Relaxed structures from a DFT study of interstitial Ru in Al2O3 (R-3c)

They can include metastable forms and reference structures, such as a clean host or a free molecule. Learned potentials proposed many of the starting structures, and made any amorphous part.

A periodic cell (Al76O114Ru, net moment 2 μB), relaxed in HSE06:
191
Lattice="4.7596 10.9917 -4.3321 7.1393 -9.6178 -4.3321 -11.8989 -1.374 -4.3321" pbc="T T T"
Al -0.005 -0.004 -11.072
Al 0.005 -2.744 -10.589
Al 2.394 1.332 -10.577
Al -2.384 1.38 -10.595
O -3.242 -5.205 -9.851
O -0.93 -4.113 -9.756
O 1.659 -2.855 -9.752
O -3.106 -2.791 -9.753
O 6.219 -0.006 -9.75
O -0.728 1.268 -9.753
O -3.115 2.861 -9.75
O -0.722 -1.253 -9.749
O 4.034 -1.27 -9.742
O -3.304 0.017 -9.748
O 1.457 -0.008 -9.739
O 4.038 1.237 -9.714
O 1.662 2.839 -9.695
O -0.949 4.128 -9.714
O -3.118 5.385 -9.742
Al -4.813 -5.479 -8.901
Al 0.041 -5.458 -8.901
Al 2.384 -1.378 -8.902
Al 7.138 -1.368 -8.907
Al -2.373 -1.34 -8.906
Al -4.754 2.745 -8.907
Al -0.018 2.745 -8.896
Al 4.771 2.734 -8.896
Al -2.386 6.868 -8.902
Ru -2.379 -6.869 -8.664
Al -4.801 -8.282 -8.427
Al -2.392 -4.067 -8.427
Al 2.412 -4.111 -8.422
Al -4.754 0.002 -8.426
Al 0.005 0 -8.424
Al 4.76 -0.006 -8.421
Al 9.514 0.004 -8.426
Al -2.386 4.124 -8.421
Al -4.766 8.21 -8.422
Al 2.38 4.122 -8.303
O -3.83 -9.627 -7.572
O -6.447 -8.37 -7.584
O 0.733 -6.747 -7.572
O -6.275 -5.459 -7.575
O 3.313 -5.498 -7.579
O -4.042 -4.236 -7.572
O 0.789 -4.202 -7.575
O 5.493 -4.232 -7.576
O -6.415 -2.626 -7.579
O -1.645 -2.597 -7.584
O 3.122 -2.626 -7.58
O 7.86 -2.611 -7.615
O -3.837 -1.365 -7.577
O 0.928 -1.369 -7.58
O 5.68 -1.368 -7.578
O 10.441 -1.366 -7.589
O -6.404 -0.115 -7.589
O -1.647 -0.097 -7.588
O 3.108 -0.115 -7.578
O 7.864 -0.104 -7.586
O -4.022 1.485 -7.586
O 0.724 1.486 -7.581
O 5.489 1.484 -7.577
O 10.24 1.482 -7.577
O -6.191 2.742 -7.615
O -1.46 2.748 -7.577
O 3.306 2.74 -7.558
O 8.047 2.744 -7.588
O -4.025 4.009 -7.578
O 0.719 4.01 -7.558
O 5.49 4.006 -7.581
O -6.412 5.602 -7.576
O -1.654 5.609 -7.579
O 3.113 5.616 -7.558
O -3.836 6.853 -7.58
O 0.924 6.874 -7.581
O -6.418 8.123 -7.579
O -1.65 8.125 -7.58
O -4.034 9.661 -7.575
O -1.518 -8.535 -7.477
O -4.253 -6.784 -7.478
O -1.369 -5.29 -7.477
Al 9.505 -2.706 -6.751
Al -7.096 1.365 -6.751
Al -7.15 -6.867 -6.74
Al 2.386 -6.872 -6.739
Al -4.761 -2.741 -6.739
Al 0.007 -2.74 -6.74
Al 4.763 -2.742 -6.733
Al -2.381 1.372 -6.739
Al 2.375 1.356 -6.74
Al 7.141 1.374 -6.739
Al -4.756 5.49 -6.733
Al -0.013 5.509 -6.74
Al 4.777 5.501 -6.74
Al -2.377 9.608 -6.74
Al -2.38 -6.87 -6.466
Al 2.376 -9.624 -6.263
Al 4.753 -5.493 -6.257
Al -7.139 -1.38 -6.257
Al -2.373 -1.374 -6.263
Al 2.38 -1.376 -6.257
Al 7.136 -1.364 -6.256
Al -4.749 2.745 -6.256
Al -0.018 2.743 -6.257
Al 4.772 2.735 -6.257
Al -2.382 6.87 -6.257
Al 2.385 6.888 -6.257
Al 7.14 6.871 -6.257
Al -4.803 -5.487 -6.245
Al 0.029 -5.463 -6.245
O -10.53 1.169 -5.518
O -7.646 2.662 -5.519
O 4.017 -9.74 -5.416
O 6.35 -8.164 -5.421
O 1.646 -8.134 -5.42
O 3.826 -6.868 -5.417
O -0.91 -6.849 -5.363
O -3.133 -5.607 -5.363
O 1.657 -5.604 -5.407
O 6.406 -5.619 -5.424
O -5.495 -4.006 -5.408
O -0.711 -3.991 -5.382
O 4.023 -4.005 -5.42
O -8.062 -2.757 -5.42
O -3.298 -2.751 -5.42
O 1.462 -2.74 -5.41
O 6.186 -2.723 -5.412
O -10.254 -1.524 -5.412
O -5.484 -1.496 -5.417
O -0.725 -1.481 -5.418
O 4.02 -1.475 -5.408
O -7.857 0.114 -5.424
O -3.093 0.105 -5.416
O 1.65 0.11 -5.42
O 6.409 0.119 -5.416
O -5.624 1.337 -5.421
O -0.925 1.373 -5.418
O 3.835 1.37 -5.415
O -3.102 2.634 -5.416
O 1.646 2.628 -5.438
O 6.413 2.635 -5.418
O -5.452 4.248 -5.412
O -0.731 4.237 -5.415
O 4.04 4.234 -5.438
O -3.287 5.5 -5.408
O 1.453 5.504 -5.438
O 6.219 5.496 -5.42
O -0.73 6.76 -5.42
O 4.035 6.758 -5.415
O 6.406 8.341 -5.408
O 1.651 8.359 -5.418
O 3.831 9.613 -5.416
Al 2.38 4.122 -4.694
Al 4.727 -8.255 -4.574
Al -2.374 -4.105 -4.564
Al 2.381 -4.116 -4.57
Al -9.507 -0.055 -4.569
Al -4.734 -0.023 -4.574
Al -0.005 -0.004 -4.575
Al 4.762 0.005 -4.572
Al -2.377 4.117 -4.572
Al 4.754 8.243 -4.572
Al 2.377 -6.865 -4.092
Al -4.762 -2.753 -4.092
Al 0.005 -2.744 -4.089
Al 4.733 -2.725 -4.09
Al -7.086 1.357 -4.095
Al -2.381 1.368 -4.094
Al 2.373 1.357 -4.1
Al -0.012 5.51 -4.1
Al 4.777 5.499 -4.1
O -4.02 -1.273 -3.256
O -6.187 -0.025 -3.252
O -1.463 -0.007 -3.254
O 0.71 1.243 -3.282
O -1.658 2.856 -3.257
O 3.132 2.859 -3.301
O 0.91 4.101 -3.302
O 3.097 5.405 -3.301
O 3.102 -5.382 -3.248
O 0.925 -4.12 -3.246
O -1.65 -2.858 -3.245
O 3.093 -2.853 -3.248
O 0.725 -1.267 -3.246
O 3.297 0.004 -3.244
O -4.023 1.257 -3.245
Al -2.381 -1.372 -2.407
Al 2.372 -1.374 -2.401
Al -0.03 2.715 -2.419
Al 2.379 4.122 -2.198
Al -0.008 -0.008 -1.924

A periodic cell (Al76O114Ru, charge +2), relaxed in HSE06:
191
Lattice="4.7596 10.9917 -4.3321 7.1393 -9.6178 -4.3321 -11.8989 -1.374 -4.3321" pbc="T T T"
Al 0.021 -0.013 -11.055
Al 0.003 -2.755 -10.585
Al 2.382 1.381 -10.587
Al -2.38 1.374 -10.421
O 4.025 -1.263 -9.753
O 4.033 1.264 -9.752
O -3.106 -5.385 -9.745
O -0.923 -4.122 -9.743
O -3.106 -2.864 -9.75
O 1.651 -2.859 -9.748
O -0.72 -1.266 -9.747
O -3.309 -0.011 -9.721
O 1.461 0.002 -9.749
O 6.198 -0.017 -9.746
O -0.715 1.262 -9.721
O -3.115 2.871 -9.721
O 1.654 2.864 -9.75
O -0.924 4.131 -9.747
O -3.112 5.386 -9.749
Al -4.752 -5.485 -8.9
Al -0.001 -5.488 -8.904
Al -2.371 -1.397 -8.908
Al 2.384 -1.375 -8.909
Al 7.128 -1.383 -8.899
Al 4.747 2.749 -8.9
Al -4.784 2.752 -8.908
Al 0.016 2.767 -8.908
Al -2.38 6.874 -8.909
Al -4.723 -8.215 -8.4
Al -2.379 -4.126 -8.42
Al 2.374 -4.11 -8.429
Al -4.775 -0.019 -8.42
Al 0.024 -0.004 -8.42
Al 4.753 0.003 -8.424
Al 9.526 -0.046 -8.4
Al -2.388 4.145 -8.42
Al 2.383 4.124 -8.42
Al -4.758 8.236 -8.424
O -3.845 -9.618 -7.583
O -1.656 -8.356 -7.582
O -4.022 -6.747 -7.576
O 0.704 -6.75 -7.583
O -6.214 -5.498 -7.589
O -1.461 -5.491 -7.576
O 3.322 -5.496 -7.584
O -4.03 -4.233 -7.581
O 0.732 -4.235 -7.577
O 5.492 -4.219 -7.583
O -6.411 -2.636 -7.586
O -1.648 -2.638 -7.58
O 3.111 -2.634 -7.584
O 7.871 -2.631 -7.582
O -3.836 -1.383 -7.582
O 0.927 -1.374 -7.579
O 5.686 -1.365 -7.584
O 10.447 -1.387 -7.576
O -6.413 -0.116 -7.579
O -1.645 -0.123 -7.608
O 3.109 -0.112 -7.586
O 7.872 -0.105 -7.583
O -4.044 1.486 -7.608
O 0.736 1.492 -7.582
O 5.489 1.49 -7.589
O -6.22 2.746 -7.58
O 3.301 2.748 -7.581
O -1.451 2.759 -7.608
O -4.04 4.014 -7.582
O 0.729 4.014 -7.58
O 5.474 4.012 -7.576
O -6.41 5.607 -7.581
O -1.653 5.612 -7.579
O 3.106 5.603 -7.576
O -3.837 6.87 -7.586
O 0.922 6.873 -7.577
O -6.414 8.131 -7.589
O -1.654 8.133 -7.584
O -4.041 9.729 -7.584
O -6.379 -8.352 -7.524
O 10.235 1.457 -7.524
O 8.043 2.773 -7.525
Al -2.38 1.374 -6.908
Al -2.375 -6.866 -6.732
Al -7.139 -6.845 -6.723
Al 2.308 -6.801 -6.741
Al -4.764 -2.753 -6.744
Al 9.52 -2.754 -6.732
Al 0.007 -2.747 -6.742
Al 4.759 -2.714 -6.743
Al -7.142 1.367 -6.742
Al 2.387 1.373 -6.744
Al 7.118 1.362 -6.723
Al -4.762 5.503 -6.744
Al -0.004 5.501 -6.742
Al 4.754 5.498 -6.732
Al -2.408 9.6 -6.743
Al 2.284 -9.646 -6.255
Al -4.755 -5.49 -6.253
Al -0.029 -5.48 -6.253
Al 4.783 -5.399 -6.255
Al -7.144 -1.377 -6.264
Al -2.38 -1.399 -6.273
Al 2.385 -1.376 -6.264
Al 7.144 -1.379 -6.255
Al 4.752 2.749 -6.253
Al -9.49 2.765 -6.253
Al -4.781 2.761 -6.273
Al 0.022 2.76 -6.273
Al 2.381 6.836 -6.253
Al -2.38 6.876 -6.264
Al 7.132 6.869 -6.255
O -3.14 0.108 -5.472
O -0.904 1.349 -5.472
O -3.096 2.665 -5.472
O 3.961 -9.755 -5.389
O 6.468 -8.18 -5.389
O 1.661 -8.115 -5.412
O -0.923 -6.867 -5.413
O 3.85 -6.796 -5.389
O -3.108 -5.608 -5.411
O 1.641 -5.598 -5.414
O 6.42 -5.625 -5.412
O -5.489 -4.011 -5.416
O -0.734 -4.002 -5.413
O 4.026 -3.985 -5.414
O -8.058 -2.753 -5.42
O 6.218 -2.751 -5.42
O -3.305 -2.745 -5.408
O 1.455 -2.743 -5.414
O -10.223 -1.494 -5.414
O -5.497 -1.497 -5.42
O -0.733 -1.479 -5.413
O 4.033 -1.481 -5.42
O -7.863 0.112 -5.414
O 1.665 0.11 -5.42
O 6.41 0.108 -5.417
O -10.428 1.378 -5.414
O -5.674 1.374 -5.413
O 3.838 1.374 -5.416
O -7.858 2.637 -5.413
O 1.65 2.632 -5.408
O 6.403 2.63 -5.415
O -5.485 4.235 -5.408
O -0.732 4.226 -5.413
O 4.031 4.234 -5.411
O -3.307 5.509 -5.42
O 1.453 5.487 -5.413
O 6.212 5.496 -5.418
O -0.731 6.753 -5.415
O 4.029 6.756 -5.413
O 1.648 8.342 -5.414
O 6.408 8.356 -5.42
O 3.818 9.618 -5.412
Al -2.386 -4.127 -4.572
Al 2.378 -4.107 -4.567
Al -9.506 -0.006 -4.567
Al -4.796 -0.029 -4.597
Al 0.043 -0.017 -4.597
Al 4.756 -0.002 -4.577
Al 2.387 4.119 -4.572
Al -2.387 4.168 -4.597
Al 4.765 8.232 -4.568
Al -2.38 1.374 -4.435
Al 4.76 -8.244 -4.229
Al 2.337 -6.853 -4.068
Al -4.767 -2.759 -4.097
Al 0.002 -2.762 -4.097
Al 4.765 -2.743 -4.092
Al -7.153 1.38 -4.097
Al 2.393 1.373 -4.097
Al 0.012 5.505 -4.097
Al 4.756 5.497 -4.088
O 3.113 -5.391 -3.251
O -1.646 -2.885 -3.251
O 3.114 -2.868 -3.252
O 0.739 -1.272 -3.25
O -4.04 -1.245 -3.252
O -1.47 -0.074 -3.275
O -6.231 -0.004 -3.25
O 3.303 -0.003 -3.252
O 0.719 1.246 -3.252
O -4.088 1.31 -3.276
O -1.581 2.886 -3.275
O 0.942 4.139 -3.251
O 0.925 -4.126 -3.25
O 3.106 2.858 -3.245
O 3.114 5.385 -3.244
Al -2.403 -1.47 -2.409
Al 2.409 -1.39 -2.411
Al 0.095 2.776 -2.409
Ru -2.38 1.374 -2.166
Al 0.072 -0.069 -1.923

A periodic cell (Al76O114Ru, charge +3, net moment 1 μB), relaxed in HSE06:
191
Lattice="4.7596 10.9917 -4.3321 7.1393 -9.6178 -4.3321 -11.8989 -1.374 -4.3321" pbc="T T T"
Al 0.016 -0.003 -11.082
Al 0.014 -2.756 -10.603
Al -2.334 1.405 -10.633
Al 2.369 1.377 -10.582
O -3.21 -0.065 -9.904
O 1.655 -2.865 -9.754
O -0.697 -1.268 -9.754
O 4.027 -1.269 -9.755
O -3.108 -5.376 -9.743
O -0.926 -4.116 -9.744
O -3.128 -2.844 -9.732
O 1.46 0 -9.747
O 6.205 -0.014 -9.719
O -0.724 1.26 -9.74
O 4.016 1.255 -9.747
O -3.114 2.836 -9.728
O 1.647 2.863 -9.741
O -0.93 4.12 -9.743
O -3.111 5.38 -9.744
Al -4.765 -5.503 -8.906
Al 0.003 -5.482 -8.895
Al -2.302 -1.404 -8.947
Al 2.375 -1.382 -8.914
Al 7.148 -1.402 -8.922
Al 0.008 2.748 -8.905
Al -4.774 2.84 -8.937
Al 4.732 2.753 -8.923
Al -2.392 6.868 -8.895
Ru -4.763 0.014 -8.752
Al -4.754 -8.237 -8.419
Al -2.38 -4.142 -8.431
Al 2.385 -4.122 -8.422
Al 0.015 0.002 -8.432
Al 4.741 -0.026 -8.421
Al 9.55 -0.005 -8.423
Al -2.362 4.136 -8.43
Al 2.371 4.125 -8.42
Al -4.763 8.25 -8.424
O -3.838 -9.615 -7.583
O -1.673 -8.351 -7.573
O -6.41 -8.341 -7.58
O -4.036 -6.757 -7.575
O 0.745 -6.778 -7.596
O -6.216 -5.483 -7.568
O -1.453 -5.504 -7.586
O 3.307 -5.498 -7.588
O -4.025 -4.253 -7.583
O 0.728 -4.244 -7.586
O 5.49 -4.236 -7.582
O -6.413 -2.601 -7.583
O -1.67 -2.634 -7.582
O 3.099 -2.639 -7.589
O 7.879 -2.648 -7.58
O 0.913 -1.378 -7.584
O 5.677 -1.408 -7.604
O 10.45 -1.374 -7.575
O -1.685 -0.13 -7.582
O 3.104 -0.12 -7.575
O 7.874 -0.139 -7.631
O 0.716 1.481 -7.569
O 5.468 1.493 -7.626
O 10.273 1.498 -7.599
O -6.185 2.735 -7.578
O 3.287 2.743 -7.582
O -1.441 2.767 -7.582
O 8.073 2.759 -7.619
O -4.022 4.005 -7.581
O 0.731 4.008 -7.575
O 5.464 4.028 -7.598
O -6.403 5.605 -7.583
O -1.645 5.619 -7.587
O 3.107 5.608 -7.583
O -3.828 6.878 -7.586
O 0.93 6.85 -7.574
O -6.405 8.129 -7.589
O -1.641 8.158 -7.598
O -4.031 9.736 -7.591
O -3.912 -1.381 -7.503
O -6.382 -0.05 -7.498
O -3.981 1.451 -7.485
Al 7.139 1.358 -6.953
Al 4.747 -2.761 -6.751
Al -7.147 -6.854 -6.743
Al -2.39 -6.865 -6.73
Al 2.383 -6.842 -6.716
Al -4.783 -2.856 -6.74
Al 0.019 -2.764 -6.744
Al 9.534 -2.749 -6.744
Al -2.271 1.414 -6.738
Al 2.37 1.361 -6.744
Al -7.221 1.45 -6.735
Al -4.755 5.526 -6.743
Al 0.002 5.487 -6.73
Al 4.755 5.513 -6.749
Al -2.407 9.608 -6.718
Al -4.752 0.011 -6.493
Al -4.761 -5.525 -6.253
Al -0.009 -5.495 -6.254
Al 2.363 -1.383 -6.27
Al 7.139 -1.431 -6.3
Al -9.545 2.764 -6.252
Al 0.028 2.764 -6.252
Al 4.71 2.775 -6.307
Al -2.375 6.863 -6.254
Al 2.383 6.86 -6.25
Al 7.139 6.889 -6.27
Al 4.766 -5.49 -6.248
Al -7.228 -1.388 -6.246
Al -2.323 -1.442 -6.241
Al -4.722 2.835 -6.241
Al 2.38 -9.618 -6.065
O 6.299 0.047 -5.578
O 6.414 2.764 -5.555
O 4.048 -9.733 -5.386
O 1.644 -8.115 -5.386
O 6.417 -8.125 -5.423
O -0.932 -6.868 -5.424
O 3.837 -6.856 -5.412
O -3.117 -5.606 -5.412
O 1.645 -5.602 -5.421
O 6.414 -5.607 -5.408
O -5.496 -3.979 -5.414
O -0.739 -4.004 -5.427
O 4.027 -4.014 -5.414
O -8.063 -2.751 -5.413
O 6.21 -2.755 -5.409
O -3.33 -2.749 -5.406
O 1.448 -2.749 -5.422
O -10.239 -1.479 -5.427
O -0.724 -1.484 -5.412
O 4.006 -1.515 -5.423
O -5.484 -1.331 -5.435
O -3.239 0.039 -5.429
O -7.856 0.137 -5.405
O 1.658 0.113 -5.413
O -5.553 1.299 -5.429
O -10.436 1.381 -5.412
O -0.943 1.354 -5.414
O 3.862 1.385 -5.401
O -7.839 2.629 -5.412
O -3.089 2.619 -5.399
O 1.659 2.632 -5.411
O -5.49 4.239 -5.41
O -0.725 4.227 -5.411
O 4.032 4.241 -5.409
O -3.301 5.488 -5.425
O 1.458 5.492 -5.409
O 6.206 5.533 -5.419
O -0.724 6.748 -5.426
O 4.03 6.763 -5.414
O 1.665 8.347 -5.417
O 6.414 8.366 -5.422
O 3.845 9.62 -5.422
Al 4.777 -8.224 -4.587
Al -2.372 -4.137 -4.564
Al 2.374 -4.115 -4.581
Al 4.699 -0.054 -4.626
Al -9.537 0.002 -4.564
Al 0.01 -0.007 -4.563
Al -2.369 4.139 -4.561
Al 2.378 4.13 -4.574
Al 4.769 8.245 -4.581
Al -4.761 -0.001 -4.19
Al 2.368 -6.843 -4.086
Al -0.002 -2.752 -4.091
Al 4.752 -2.763 -4.1
Al 2.364 1.383 -4.098
Al 0.004 5.487 -4.088
Al 4.749 5.511 -4.099
Al -4.735 -2.796 -4.044
Al -7.194 1.378 -4.042
Al -2.35 1.421 -4.042
O 0.923 -4.113 -3.257
O -1.656 -2.861 -3.259
O 3.108 -2.85 -3.252
O 0.719 -1.256 -3.255
O -1.484 -0.003 -3.265
O 3.311 0.013 -3.253
O 0.719 1.263 -3.254
O 3.091 2.864 -3.25
O 3.103 -5.377 -3.241
O -4.047 -1.298 -3.173
O -6.241 0.032 -3.172
O -3.993 1.266 -3.172
O -1.636 2.877 -3.238
O 0.926 4.124 -3.243
O 3.119 5.377 -3.236
Al -2.358 -1.391 -2.386
Al 2.356 -1.381 -2.413
Al 0.009 2.754 -2.397
Al 0.004 0.008 -1.922

A periodic cell (Al76O114Ru, charge +4, net moment 2 μB), relaxed in HSE06:
191
Lattice="4.7596 10.9917 -4.3321 7.1393 -9.6178 -4.3321 -11.8989 -1.374 -4.3321" pbc="T T T"
Al 0.026 -0.02 -11.047
Al 0.005 -2.76 -10.578
Al 2.383 1.385 -10.582
Al -2.38 1.374 -10.364
O -3.105 -2.867 -9.753
O 4.027 -1.258 -9.756
O 1.463 0.004 -9.753
O 4.044 1.269 -9.763
O 1.656 2.867 -9.753
O -3.115 5.387 -9.753
O -3.106 -5.393 -9.743
O -0.923 -4.125 -9.738
O 1.65 -2.857 -9.747
O -0.717 -1.268 -9.747
O -3.312 -0.015 -9.714
O 6.199 -0.021 -9.74
O -0.71 1.261 -9.714
O -3.117 2.876 -9.714
O -0.923 4.135 -9.747
Al -4.746 -5.475 -8.895
Al -0.001 -5.486 -8.906
Al -2.369 -1.404 -8.91
Al 2.386 -1.372 -8.914
Al 7.122 -1.387 -8.891
Al 4.735 2.749 -8.895
Al -4.791 2.754 -8.91
Al 0.021 2.772 -8.91
Al -2.384 6.875 -8.914
Al -4.705 -8.184 -8.355
Al -2.375 -4.126 -8.414
Al 2.369 -4.1 -8.433
Al 9.544 -0.077 -8.355
Al -4.78 -0.024 -8.419
Al 0.031 -0.006 -8.419
Al 4.75 0.005 -8.422
Al 2.382 4.128 -8.414
Al -2.391 4.152 -8.419
Al -4.759 8.234 -8.422
O -3.862 -9.621 -7.596
O -1.661 -8.355 -7.585
O 0.701 -6.753 -7.588
O -4.012 -6.731 -7.571
O -6.21 -5.503 -7.597
O -1.455 -5.49 -7.572
O 3.346 -5.507 -7.572
O -4.029 -4.231 -7.582
O 0.741 -4.241 -7.566
O 5.496 -4.249 -7.588
O -6.414 -2.638 -7.591
O -1.645 -2.639 -7.576
O 3.117 -2.638 -7.585
O 7.873 -2.627 -7.585
O -3.836 -1.387 -7.581
O 0.931 -1.374 -7.576
O 5.692 -1.364 -7.586
O 10.455 -1.404 -7.571
O -6.415 -0.119 -7.576
O -1.643 -0.128 -7.614
O 3.112 -0.114 -7.591
O 7.878 -0.088 -7.596
O -4.049 1.487 -7.614
O 0.74 1.493 -7.582
O 5.491 1.495 -7.597
O -6.223 2.744 -7.576
O 3.299 2.748 -7.582
O -1.447 2.764 -7.614
O -4.043 4.016 -7.581
O 0.728 4.017 -7.576
O 5.456 4.013 -7.571
O -6.409 5.605 -7.582
O -1.655 5.616 -7.576
O 3.103 5.607 -7.572
O -3.837 6.874 -7.591
O 0.923 6.884 -7.566
O -6.42 8.13 -7.597
O -1.654 8.141 -7.585
O -4.045 9.733 -7.586
O -6.363 -8.348 -7.512
O 10.231 1.44 -7.513
O 8.031 2.786 -7.512
Al -2.38 1.374 -6.965
Al -4.767 -2.758 -6.751
Al 2.392 1.372 -6.751
Al -4.764 5.508 -6.751
Al -2.367 -6.862 -6.724
Al -7.135 -6.837 -6.714
Al 2.266 -6.761 -6.746
Al 9.52 -2.763 -6.724
Al 0.011 -2.746 -6.747
Al 4.761 -2.699 -6.746
Al -7.143 1.363 -6.747
Al 7.109 1.361 -6.714
Al -0.007 5.504 -6.747
Al 4.746 5.503 -6.724
Al -2.423 9.595 -6.746
Al -7.152 -1.382 -6.272
Al -2.384 -1.407 -6.282
Al 2.393 -1.381 -6.272
Al -4.786 2.768 -6.282
Al 0.03 2.761 -6.282
Al -2.38 6.885 -6.272
Al 2.229 -9.662 -6.25
Al -4.752 -5.486 -6.246
Al -0.041 -5.47 -6.25
Al 4.797 -5.343 -6.25
Al 7.147 -1.382 -6.25
Al -9.476 2.771 -6.25
Al 4.747 2.75 -6.246
Al 2.378 6.822 -6.25
Al 7.128 6.868 -6.25
O -3.156 0.104 -5.484
O -0.891 1.337 -5.484
O -3.091 2.682 -5.484
O 3.964 -9.638 -5.41
O 6.365 -8.236 -5.41
O 1.682 -8.1 -5.424
O -0.916 -6.863 -5.411
O 3.95 -6.857 -5.41
O 6.423 -5.651 -5.424
O -3.105 -5.606 -5.406
O 1.668 -5.609 -5.409
O -5.49 -4.013 -5.415
O -0.732 -3.996 -5.411
O 4.021 -3.983 -5.408
O -8.064 -2.753 -5.424
O 6.216 -2.762 -5.431
O -3.309 -2.741 -5.399
O 1.452 -2.739 -5.411
O -10.22 -1.491 -5.408
O -5.507 -1.513 -5.425
O -0.744 -1.465 -5.4
O 4.037 -1.485 -5.424
O -7.858 0.112 -5.411
O 1.684 0.109 -5.425
O 6.411 0.105 -5.421
O -10.451 1.36 -5.409
O -5.657 1.377 -5.4
O 3.841 1.374 -5.415
O -7.854 2.633 -5.411
O 1.648 2.627 -5.399
O 6.4 2.629 -5.415
O -5.479 4.236 -5.399
O -0.739 4.21 -5.4
O 4.028 4.236 -5.406
O -3.316 5.526 -5.425
O 1.447 5.486 -5.411
O 6.208 5.496 -5.421
O -0.734 6.749 -5.411
O 4.022 6.76 -5.411
O 1.644 8.371 -5.409
O 6.399 8.363 -5.431
O 3.794 9.629 -5.424
Al -2.388 -4.128 -4.574
Al 2.377 -4.1 -4.559
Al -4.814 -0.059 -4.641
Al -9.499 -0.009 -4.559
Al 0.079 -0.017 -4.642
Al 4.758 -0.006 -4.582
Al 2.389 4.118 -4.574
Al -2.404 4.199 -4.641
Al 4.771 8.222 -4.563
Al -2.38 1.374 -4.514
Al 4.759 -8.244 -4.15
Al -4.773 -2.768 -4.101
Al 0.003 -2.77 -4.106
Al 4.768 -2.742 -4.09
Al -7.16 1.383 -4.106
Al 2.404 1.373 -4.101
Al 0.018 5.509 -4.106
Al 4.753 5.494 -4.082
Al 2.301 -6.852 -4.023
O 3.124 -5.404 -3.264
O 0.927 -4.131 -3.253
O -1.642 -2.886 -3.256
O 3.112 -2.873 -3.254
O 0.712 -1.261 -3.256
O -6.207 0.014 -3.256
O -1.57 -0.012 -3.254
O 3.296 -0.007 -3.253
O -3.985 1.366 -3.254
O -1.584 2.768 -3.254
O 0.94 4.143 -3.256
O -4.043 -1.219 -3.24
O 0.697 1.23 -3.24
O 3.096 2.853 -3.234
O 3.112 5.38 -3.24
Al -2.417 -1.527 -2.414
Al 2.421 -1.4 -2.414
Al 0.151 2.792 -2.414
Ru -2.38 1.374 -2.166
Al 0.114 -0.109 -1.918
